Relaxed point defects in AgAsTeO6 (P-31c)

Each is one defect in a periodic cell, named by the atoms that it adds and removes. Nearby atoms may have rearranged, and its site needn't be the most stable one. Unless it was free, the lattice is the bulk crystal's, which may come from another functional.

Te in place of one O atom (Ag8As8O47Te9, charge +2), loosely relaxed in r2SCAN:
72
Lattice="10.0454 0 0 5.0227 8.6996 0 0 0 10.6071" pbc="T T T"
Ag 12.567 4.369 0.019
Ag 10.036 8.668 0.005
Ag 7.511 4.385 0.172
Te 9.045 1.827 0.509
O 1.805 0.103 1.648
O 6.518 6.194 1.629
O 4.062 1.807 1.682
O 6.384 2.91 1.667
O 11.624 2.981 1.706
O 4.285 4.45 1.679
O 9.359 4.514 1.66
O 11.569 6.123 1.715
O 13.965 7.23 1.662
O 8.956 7.254 1.676
O 11.668 8.685 1.745
Te 7.352 1.546 2.701
Te 2.459 1.596 2.717
As 4.91 3.063 2.737
As 10.03 3.111 2.728
Te 4.92 5.943 2.72
As 7.443 7.399 2.714
As 12.445 7.361 2.743
Te 9.948 5.981 2.753
O 8.079 0.074 3.742
O 10.847 1.785 3.715
O 8.448 2.848 3.681
O 3.027 0.081 3.77
O 5.828 1.837 3.8
O 3.435 2.857 3.823
O 10.545 4.45 3.807
O 5.551 4.452 3.775
O 8.314 6.162 3.772
O 13.379 6.166 3.796
O 5.922 7.235 3.755
O 10.959 7.185 3.857
Ag 4.995 0.018 5.318
Ag 7.513 4.325 5.284
Ag 2.55 4.389 5.314
Ag 5.017 8.667 5.319
O 9.119 1.502 6.776
O 1.739 2.545 6.8
O 9.503 4.305 6.821
O 12.015 8.597 6.824
O 4.125 1.47 6.898
O 6.696 2.55 6.852
O 4.493 4.264 6.913
O 6.619 5.826 6.904
O 11.641 5.826 6.875
O 4.214 6.876 6.888
O 9.233 6.903 6.896
O 7.008 8.613 6.882
As 7.593 1.293 7.828
Te 10.164 2.789 7.793
As 2.606 1.31 7.925
As 10.123 5.672 7.942
Te 7.628 7.114 7.938
Te 12.638 7.102 7.921
Te 5.106 2.763 7.965
As 5.1 5.648 7.95
O 1.047 1.495 8.903
O 8.536 2.552 8.883
O 10.738 4.247 8.939
O 13.28 8.64 8.909
O 6.135 1.47 8.972
O 3.482 2.535 8.996
O 5.734 4.265 9.022
O 3.594 5.846 9.016
O 8.608 5.816 9.001
O 6.025 6.866 9.018
O 11.037 6.892 8.989
O 8.201 8.62 9.016
Ag 5.258 8.286 10.554

Te in place of one O atom (Ag8As8O47Te9, charge +1, atomic moments summing to 0.8 μB), loosely relaxed in r2SCAN:
72
Lattice="10.0454 0 0 5.0227 8.6996 0 0 0 10.6071" pbc="T T T"
Ag 12.553 4.37 0.001
Ag 7.517 4.367 0.094
Te 9.105 1.764 0.647
O 6.529 6.173 1.63
O 1.838 0.089 1.659
O 4.083 1.784 1.699
O 6.39 2.896 1.682
O 11.677 2.989 1.748
O 4.287 4.433 1.685
O 9.373 4.491 1.672
O 11.571 6.094 1.724
O 8.969 7.236 1.686
O 13.958 7.197 1.661
O 11.652 8.656 1.755
Te 7.363 1.519 2.697
Te 2.484 1.577 2.74
As 4.926 3.053 2.746
As 10.053 3.073 2.732
Te 4.93 5.926 2.719
As 12.444 7.333 2.749
As 7.452 7.379 2.718
Te 9.947 5.951 2.761
O 8.063 0.045 3.748
O 10.884 1.774 3.743
O 8.47 2.8 3.675
O 3.039 0.056 3.787
O 5.847 1.822 3.809
O 3.465 2.832 3.839
O 5.558 4.443 3.784
O 10.541 4.422 3.823
O 8.317 6.143 3.782
O 13.391 6.15 3.8
O 5.93 7.22 3.751
O 10.963 7.15 3.862
Ag 4.995 0.026 5.319
Ag 7.524 4.311 5.285
Ag 12.581 4.397 5.314
Ag 5.021 8.664 5.312
O 9.103 1.528 6.74
O 1.708 2.556 6.8
O 6.643 2.552 6.809
O 9.528 4.346 6.794
O 12.015 8.622 6.824
O 4.087 1.485 6.896
O 4.468 4.286 6.904
O 6.615 5.842 6.899
O 11.653 5.864 6.882
O 4.214 6.903 6.892
O 9.239 6.936 6.893
O 6.992 8.624 6.883
As 7.586 1.342 7.811
Te 10.124 2.811 7.784
As 2.568 1.332 7.926
Te 5.078 2.776 7.947
As 5.094 5.664 7.941
As 10.134 5.697 7.932
Te 7.628 7.13 7.93
Te 12.642 7.146 7.93
O 8.477 2.63 8.797
O 1.014 1.515 8.903
O 10.729 4.267 8.928
O 13.275 8.688 8.912
O 6.113 1.493 8.953
O 3.456 2.559 8.992
O 5.714 4.275 9.006
O 8.615 5.84 8.991
O 3.595 5.878 9.018
O 6.031 6.866 9.01
O 11.037 6.92 8.996
O 8.18 8.641 9.016
Ag 5.275 8.242 10.56
Ag 10.03 8.671 10.601

Te in place of one O atom (Ag8As8O47Te9, charge +3, atomic moments summing to 0.8 μB), loosely relaxed in r2SCAN:
72
Lattice="10.0454 0 0 5.0227 8.6996 0 0 0 10.6071" pbc="T T T"
Ag 7.478 4.5 0.129
Te 9.449 2.259 0.257
O 6.338 2.87 1.46
O 13.974 7.106 1.544
O 11.809 8.656 1.488
O 3.897 1.729 1.603
O 4.208 4.369 1.601
O 6.52 6.089 1.64
O 11.513 6.052 1.685
O 8.896 7.146 1.685
O 1.687 0.012 1.766
O 11.152 2.674 1.847
O 9.356 4.351 2.024
Te 7.444 1.537 2.444
As 4.885 2.966 2.589
As 12.477 7.347 2.607
Te 4.887 5.842 2.665
Te 2.416 1.459 2.818
Te 9.952 5.999 2.813
As 7.394 7.278 2.761
As 10.098 3.177 3.296
O 8.142 0.063 3.538
O 5.878 1.734 3.554
O 3.429 2.798 3.747
O 5.522 4.328 3.673
O 13.348 6.138 3.715
O 10.979 7.312 3.736
O 8.503 2.716 3.82
O 5.887 7.089 3.775
O 8.049 8.667 3.822
O 8.335 6.122 3.856
O 10.978 1.828 4.092
O 10.693 4.593 4.087
Ag 5.07 0.089 5.315
Ag 7.383 4.326 5.29
Ag 14.949 8.57 5.307
Ag 2.78 4.418 5.367
O 9.113 1.542 6.793
O 1.779 2.605 6.777
O 9.468 4.351 6.805
O 12.022 8.626 6.843
O 4.161 1.516 6.906
O 6.731 2.591 6.893
O 4.538 4.297 6.916
O 6.619 5.887 6.916
O 11.626 5.867 6.872
O 4.202 6.898 6.888
O 9.232 6.968 6.91
O 7.015 8.674 6.888
Te 10.188 2.845 7.711
As 7.591 1.305 7.858
As 2.636 1.358 7.91
As 10.112 5.733 7.931
Te 12.633 7.12 7.929
Te 7.621 7.172 7.949
Te 5.129 2.805 7.991
As 5.115 5.695 7.963
O 1.045 1.571 8.875
O 8.575 2.547 8.947
O 10.733 4.281 8.906
O 13.291 8.662 8.929
O 6.146 1.5 8.998
O 3.483 2.591 8.994
O 5.74 4.313 9.038
O 3.602 5.877 9.016
O 8.605 5.857 9.007
O 6.015 6.926 9.027
O 11.039 6.92 9.008
O 8.197 8.679 9.026
Ag 5.102 8.384 10.531
Ag 12.529 4.425 10.573
Ag 9.983 8.631 10.601

Te in place of one Ag atom (Ag7As8O48Te9, charge +3), loosely relaxed in r2SCAN:
72
Lattice="10.0454 0 0 5.0227 8.6996 0 0 0 10.6071" pbc="T T T"
Ag 4.991 0.045 0.014
Ag 12.454 4.27 0.059
O 4.246 7.063 1.142
O 4.407 4.28 1.474
O 6.735 5.982 1.486
O 6.96 8.6 1.525
O 9.11 1.543 1.593
O 4.11 1.654 1.569
O 11.517 2.648 1.552
O 6.523 2.703 1.571
O 9.42 4.206 1.575
O 11.624 6.031 1.647
O 9.095 7.053 1.613
O 11.909 8.596 1.626
Te 5.091 5.781 2.45
Te 2.508 1.423 2.629
As 10.041 2.818 2.641
As 4.994 2.902 2.61
Te 9.993 5.699 2.65
As 7.566 7.224 2.608
Te 7.491 1.449 2.666
As 12.341 7.28 2.785
O 13.518 6.118 3.447
O 5.978 7.095 3.546
O 5.598 4.328 3.615
O 10.936 1.595 3.683
O 5.881 1.687 3.704
O 8.531 2.695 3.69
O 3.473 2.755 3.653
O 10.651 4.218 3.695
O 8.383 5.966 3.691
O 8.135 8.614 3.674
O 10.951 6.981 3.829
O 13.082 8.629 3.757
Ag 12.545 4.391 5.247
Ag 4.971 0.011 5.314
Ag 7.489 4.407 5.253
Ag 5.037 8.629 5.274
O 9.041 1.685 6.822
O 6.557 2.729 6.778
O 1.853 0.042 6.949
O 4.006 1.578 6.903
O 1.622 2.692 6.873
O 4.39 4.398 6.863
O 9.412 4.465 6.898
O 6.504 6.018 7.04
O 11.563 6.034 6.963
O 9.146 7.079 6.959
O 7.068 0.065 7.149
O 4.126 7.064 7.051
As 7.51 1.653 7.802
Te 4.965 2.888 7.944
Te 10.065 2.953 7.9
As 2.484 1.46 7.95
As 4.967 5.724 7.961
As 10.037 5.832 7.991
Te 7.557 7.289 8.021
Te 12.571 7.184 8.135
O 0.95 1.626 8.971
O 6.07 1.661 8.956
O 8.444 2.645 8.975
O 3.379 2.683 9.007
O 5.648 4.377 8.984
O 10.642 4.418 9.017
O 3.072 0.094 9.079
O 3.493 5.793 9.051
O 8.512 5.986 9.063
O 10.937 7.04 9.123
O 5.856 7.071 9.2
O 13.381 8.462 9.427
Te 4.951 8.386 10.521
Ag 7.572 4.263 10.582

Te in place of one As atom (Ag8As7O48Te9, charge +1), loosely relaxed in r2SCAN:
72
Lattice="10.0454 0 0 5.0227 8.6996 0 0 0 10.6071" pbc="T T T"
O 9.079 1.62 1.558
O 4.168 1.657 1.582
O 1.589 2.695 1.559
O 6.545 2.74 1.608
O 4.41 4.293 1.593
O 9.424 4.369 1.559
O 6.632 6.014 1.593
O 11.66 6.007 1.607
O 9.037 7.119 1.585
O 14.076 7.079 1.591
O 6.916 8.642 1.603
O 11.913 8.606 1.585
Te 2.599 1.397 2.648
Te 10.045 2.895 2.648
Te 7.451 1.399 2.65
As 5.023 2.918 2.651
Te 5.022 5.797 2.65
Te 10.047 5.887 2.651
As 7.517 7.235 2.65
As 12.578 7.235 2.651
O 0.967 1.618 3.735
O 5.88 1.659 3.717
O 3.501 2.737 3.694
O 8.459 2.695 3.74
O 5.635 4.295 3.709
O 10.669 4.368 3.74
O 8.433 6.007 3.694
O 13.461 6.016 3.711
O 6.017 7.08 3.707
O 11.056 7.121 3.716
O 8.18 8.607 3.715
O 13.18 8.643 3.694
Ag 2.548 4.365 5.354
Ag 7.496 4.378 5.355
Ag 5.016 8.656 5.352
Ag 10.047 8.695 5.365
O 1.899 0.057 6.896
O 6.925 0.056 6.897
O 4.021 1.619 6.895
O 9.047 1.616 6.895
O 1.606 2.677 6.895
O 6.631 2.674 6.896
O 4.416 4.404 6.896
O 9.432 4.404 6.894
O 6.532 5.973 6.896
O 11.556 5.967 6.897
O 4.116 7.021 6.896
O 9.141 7.022 6.895
As 2.507 1.452 7.953
As 7.535 1.451 7.954
Te 5.021 2.896 7.952
Te 10.042 2.899 7.953
As 5.02 5.799 7.954
As 10.043 5.796 7.953
Te 7.535 7.253 7.953
Te 12.552 7.25 7.954
O 3.117 0.058 9.012
O 8.142 0.056 9.012
O 0.995 1.619 9.011
O 6.021 1.62 9.01
O 3.411 2.677 9.01
O 8.434 2.678 9.012
O 5.626 4.404 9.011
O 10.653 4.404 9.012
O 3.51 5.972 9.012
O 8.53 5.969 9.01
O 5.926 7.022 9.011
O 10.945 7.023 9.012
Ag 10.044 8.697 10.542
Ag 2.54 4.372 10.555
Ag 7.494 4.367 10.553
Ag 5.029 8.653 10.553

As in place of one O atom (Ag8As9O47Te8, charge +1), loosely relaxed in r2SCAN:
72
Lattice="10.0454 0 0 5.0227 8.6996 0 0 0 10.6071" pbc="T T T"
Ag 7.724 3.994 0.043
Ag 12.559 4.397 0.019
Ag 10.012 8.693 0.009
As 9.122 1.801 0.739
O 1.816 0.09 1.623
O 6.4 2.883 1.621
O 9.371 4.49 1.615
O 6.539 6.174 1.606
O 13.973 7.211 1.633
O 4.085 1.78 1.662
O 11.67 2.961 1.685
O 4.301 4.428 1.656
O 11.576 6.089 1.69
O 8.969 7.235 1.657
O 11.674 8.644 1.713
Te 7.388 1.513 2.646
Te 2.482 1.58 2.701
As 4.941 3.041 2.709
As 10.029 3.051 2.667
Te 4.945 5.926 2.686
Te 9.949 5.944 2.724
As 12.445 7.332 2.72
As 7.448 7.374 2.685
O 8.068 0.035 3.723
O 3.044 0.055 3.743
O 10.886 1.768 3.706
O 8.461 2.808 3.659
O 5.575 4.433 3.744
O 8.322 6.135 3.748
O 5.931 7.22 3.734
O 5.86 1.812 3.753
O 3.47 2.833 3.805
O 10.545 4.406 3.757
O 13.395 6.136 3.757
O 10.963 7.142 3.836
Ag 5.01 0.04 5.295
Ag 7.523 4.314 5.272
Ag 12.553 4.39 5.29
Ag 15.046 8.694 5.299
O 9.104 1.52 6.824
O 1.706 2.568 6.841
O 9.502 4.324 6.848
O 4.103 1.498 6.906
O 6.674 2.576 6.867
O 4.467 4.305 6.92
O 6.602 5.854 6.924
O 11.632 5.857 6.899
O 4.196 6.919 6.913
O 9.216 6.93 6.911
O 6.991 8.638 6.9
O 11.997 8.637 6.869
Te 10.134 2.808 7.85
As 2.583 1.336 7.94
As 7.579 1.338 7.877
Te 12.622 7.142 7.949
Te 5.081 2.8 7.964
As 5.087 5.686 7.969
As 10.108 5.698 7.954
Te 7.609 7.139 7.958
O 1.036 1.512 8.948
O 8.501 2.601 8.904
O 6.107 1.518 8.996
O 3.465 2.565 9.004
O 5.713 4.297 9.028
O 10.717 4.278 8.974
O 8.592 5.84 9.014
O 3.579 5.879 9.034
O 5.997 6.919 9.034
O 11.016 6.918 9.009
O 8.193 8.648 9.028
O 13.253 8.672 8.964
Ag 5.186 8.411 10.558

As in place of one O atom (Ag8As9O47Te8, charge +3), loosely relaxed in r2SCAN:
72
Lattice="10.0454 0 0 5.0227 8.6996 0 0 0 10.6071" pbc="T T T"
Ag 12.519 4.365 -0.001
Ag 9.951 8.682 0.014
As 9.301 2.418 0.19
Ag 7.556 4.487 0.175
O 6.356 2.899 1.418
O 11.81 8.65 1.45
O 13.991 7.145 1.51
O 3.943 1.747 1.579
O 4.222 4.383 1.587
O 6.522 6.107 1.585
O 11.535 6.054 1.642
O 8.906 7.133 1.615
O 1.709 0.037 1.708
O 11.262 2.708 1.819
O 9.405 4.322 1.901
Te 7.486 1.544 2.356
As 4.924 2.986 2.575
Te 4.897 5.867 2.627
As 12.482 7.358 2.574
Te 9.963 5.988 2.745
As 7.405 7.29 2.701
Te 2.455 1.476 2.776
As 10.16 3.148 3.202
O 8.143 0.076 3.497
O 5.94 1.755 3.505
O 5.554 4.36 3.644
O 8.561 2.71 3.724
O 3.484 2.787 3.74
O 13.356 6.149 3.679
O 5.904 7.116 3.726
O 10.972 7.306 3.688
O 8.339 6.097 3.773
O 8.085 8.66 3.756
O 10.687 4.585 4.01
O 11.026 1.828 4.061
Ag 5.077 0.1 5.287
Ag 7.398 4.308 5.269
Ag 14.92 8.575 5.298
Ag 2.748 4.413 5.35
O 1.752 2.583 6.842
O 4.148 1.5 6.931
O 9.087 1.519 6.903
O 6.727 2.58 6.945
O 4.508 4.293 6.942
O 9.451 4.312 6.874
O 11.614 5.825 6.923
O 6.599 5.867 6.941
O 4.181 6.898 6.926
O 9.215 6.938 6.941
O 11.993 8.599 6.898
O 6.998 8.66 6.912
Te 10.179 2.819 7.799
As 2.625 1.332 7.944
As 7.545 1.273 7.912
Te 5.104 2.803 8.014
As 5.098 5.69 7.997
As 10.092 5.71 7.975
Te 12.617 7.092 7.977
Te 7.596 7.152 7.972
O 1.033 1.536 8.95
O 6.111 1.49 9.036
O 3.468 2.568 9.024
O 10.7 4.26 8.989
O 8.579 5.838 9.042
O 11.016 6.899 9.046
O 13.26 8.646 8.994
O 8.187 8.654 9.048
O 8.56 2.537 9.077
O 5.73 4.304 9.063
O 3.587 5.855 9.054
O 5.99 6.935 9.056
Ag 5.088 8.591 10.505

As in place of one O atom (Ag8As9O47Te8, charge -1), loosely relaxed in r2SCAN:
72
Lattice="10.0454 0 0 5.0227 8.6996 0 0 0 10.6071" pbc="T T T"
Ag 4.986 0.003 0.011
Ag 7.622 4.229 0.024
Ag 12.557 4.388 0.017
Ag 5.188 8.379 0.005
As 9.201 1.78 0.775
O 6.419 2.852 1.598
O 9.436 4.473 1.618
O 6.606 6.105 1.643
O 14.024 7.109 1.649
O 1.913 0.023 1.668
O 4.138 1.701 1.672
O 1.724 2.926 1.724
O 4.338 4.366 1.686
O 11.654 6.023 1.705
O 9.038 7.199 1.692
O 11.725 8.569 1.69
Te 7.499 1.476 2.544
Te 2.544 1.524 2.729
As 5.019 2.964 2.708
As 10.073 2.968 2.653
Te 4.996 5.861 2.71
Te 10.017 5.873 2.732
As 7.518 7.323 2.72
As 12.508 7.284 2.725
O 5.97 1.741 3.711
O 8.516 2.747 3.662
O 13.122 8.688 3.707
O 3.101 0.003 3.799
O 10.982 1.743 3.758
O 3.569 2.752 3.828
O 10.593 4.331 3.774
O 5.632 4.37 3.761
O 8.392 6.092 3.779
O 13.457 6.091 3.798
O 11.03 7.078 3.839
O 5.994 7.151 3.76
Ag 10.008 0.014 5.237
Ag 7.557 4.286 5.24
Ag 5.049 0.084 5.25
Ag 12.542 4.391 5.254
O 9.052 1.597 6.743
O 6.934 0.003 6.811
O 1.639 2.647 6.795
O 6.58 2.624 6.788
O 9.47 4.424 6.793
O 1.901 0.007 6.871
O 4.022 1.572 6.873
O 4.407 4.379 6.884
O 6.561 5.922 6.886
O 11.596 5.943 6.878
O 4.16 6.993 6.885
O 9.177 7.027 6.883
As 7.534 1.426 7.815
Te 10.052 2.885 7.804
As 2.502 1.422 7.906
Te 5.02 2.862 7.922
As 5.044 5.755 7.933
As 10.071 5.782 7.919
Te 7.559 7.216 7.925
Te 12.586 7.234 7.924
O 8.395 2.724 8.778
O 8.178 0.072 8.913
O 0.966 1.605 8.903
O 6.041 1.571 8.929
O 10.668 4.357 8.924
O 3.11 0.032 8.993
O 3.401 2.653 8.97
O 5.658 4.36 8.984
O 8.552 5.929 8.979
O 3.533 5.951 9.001
O 5.96 6.97 8.999
O 10.973 7.005 8.985

As in place of one O atom (Ag8As9O47Te8, charge +2, atomic moments summing to 0.7 μB), loosely relaxed in r2SCAN:
72
Lattice="10.0454 0 0 5.0227 8.6996 0 0 0 10.6071" pbc="T T T"
Ag 12.495 4.402 0.006
Ag 9.955 8.66 0.007
Ag 7.597 4.46 0.149
As 9.375 2.148 0.213
O 6.311 2.869 1.393
O 13.978 7.093 1.529
O 11.797 8.62 1.465
O 3.904 1.725 1.579
O 4.203 4.371 1.6
O 6.53 6.087 1.63
O 1.699 0.011 1.744
O 11.525 6.048 1.68
O 8.903 7.154 1.677
O 11.215 2.691 1.804
O 9.385 4.377 1.951
Te 7.486 1.54 2.333
As 4.912 2.957 2.559
As 12.48 7.347 2.596
Te 4.894 5.839 2.651
As 7.396 7.285 2.748
Te 2.42 1.47 2.789
Te 9.958 5.996 2.798
As 10.123 3.176 3.197
O 8.144 0.068 3.495
O 5.933 1.735 3.492
O 8.543 2.714 3.74
O 3.47 2.776 3.734
O 5.546 4.326 3.65
O 13.358 6.139 3.706
O 10.983 7.303 3.732
O 8.338 6.122 3.839
O 5.888 7.094 3.76
O 8.045 8.673 3.802
O 10.685 4.58 4.046
O 10.998 1.845 4.054
Ag 5.082 0.15 5.275
Ag 7.389 4.295 5.268
Ag 14.905 8.6 5.284
Ag 2.779 4.405 5.351
O 1.753 2.613 6.83
O 4.154 1.525 6.929
O 9.111 1.544 6.871
O 6.741 2.594 6.94
O 4.535 4.294 6.928
O 9.444 4.333 6.863
O 6.612 5.886 6.919
O 11.61 5.853 6.885
O 4.19 6.898 6.894
O 9.22 6.966 6.914
O 12.02 8.628 6.865
O 6.998 8.69 6.902
Te 10.177 2.845 7.799
As 7.583 1.292 7.906
As 2.625 1.367 7.936
As 10.095 5.733 7.949
Te 12.621 7.109 7.937
Te 7.605 7.181 7.949
Te 5.127 2.812 8.017
As 5.109 5.699 7.974
O 1.056 1.579 8.94
O 6.128 1.492 9.026
O 3.484 2.595 9.021
O 10.716 4.301 8.958
O 3.588 5.861 9.018
O 8.589 5.876 9.018
O 5.997 6.945 9.024
O 11.024 6.924 9.012
O 13.267 8.635 8.96
O 8.192 8.679 9.033
O 8.573 2.517 9.052
O 5.742 4.323 9.053
Ag 5.08 8.441 10.56

As in place of one Ag atom (Ag7As9O48Te8, charge +2), loosely relaxed in r2SCAN:
72
Lattice="10.0454 0 0 5.0227 8.6996 0 0 0 10.6071" pbc="T T T"
Ag 7.486 4.298 0.019
Ag 10.15 8.646 0.058
O 1.827 0.129 1.076
O 4.085 1.687 1.459
O 11.454 2.839 1.481
O 9.057 1.711 1.568
O 6.483 2.724 1.595
O 4.364 4.291 1.589
O 9.342 4.319 1.616
O 6.576 6.009 1.607
O 11.642 6.029 1.603
O 8.978 7.008 1.616
O 14.051 7.079 1.635
O 11.914 8.632 1.609
Te 2.423 1.493 2.397
As 4.964 2.869 2.624
As 9.957 2.905 2.615
Te 7.48 1.448 2.659
Te 4.939 5.768 2.687
Te 10.059 5.769 2.661
As 7.522 7.054 2.725
As 12.535 7.264 2.674
O 7.973 8.634 3.414
O 10.903 1.605 3.529
O 3.408 2.659 3.598
O 5.839 1.636 3.684
O 8.487 2.719 3.721
O 5.563 4.257 3.718
O 10.632 4.25 3.703
O 13.398 6.019 3.748
O 5.992 7.041 3.729
O 10.998 7.081 3.718
O 13.131 8.654 3.725
O 8.449 5.983 3.792
Ag 2.459 4.247 5.248
Ag 0.036 0.059 5.266
Ag 7.533 4.319 5.325
Ag 9.967 8.669 5.256
O 4.086 1.655 6.847
O 4.448 4.358 6.799
O 6.912 0.073 6.875
O 6.716 2.702 6.917
O 11.574 5.912 6.912
O 4.112 7.033 6.851
O 9.138 6.979 6.944
O 1.965 0.055 7.005
O 9.12 1.571 6.962
O 1.622 2.639 7.021
O 9.445 4.358 6.969
O 6.504 6.095 7.127
As 4.91 5.721 7.821
Te 5.096 2.891 7.946
Te 12.529 7.263 7.913
As 7.565 1.423 7.968
As 2.651 1.462 7.953
Te 10.053 2.874 8.039
As 10.066 5.759 7.99
Te 7.638 7.308 8.118
O 8.146 0.025 8.99
O 3.382 0.146 9.005
O 6.058 1.623 9.016
O 3.472 2.733 8.983
O 5.614 4.46 8.972
O 3.571 6.011 8.984
O 10.976 6.991 9.026
O 8.46 2.623 9.082
O 10.691 4.368 9.079
O 8.574 5.952 9.104
O 1.093 1.525 9.168
O 6.16 7.422 9.388
As 0.485 0.095 10.418
Ag 12.601 4.447 10.595
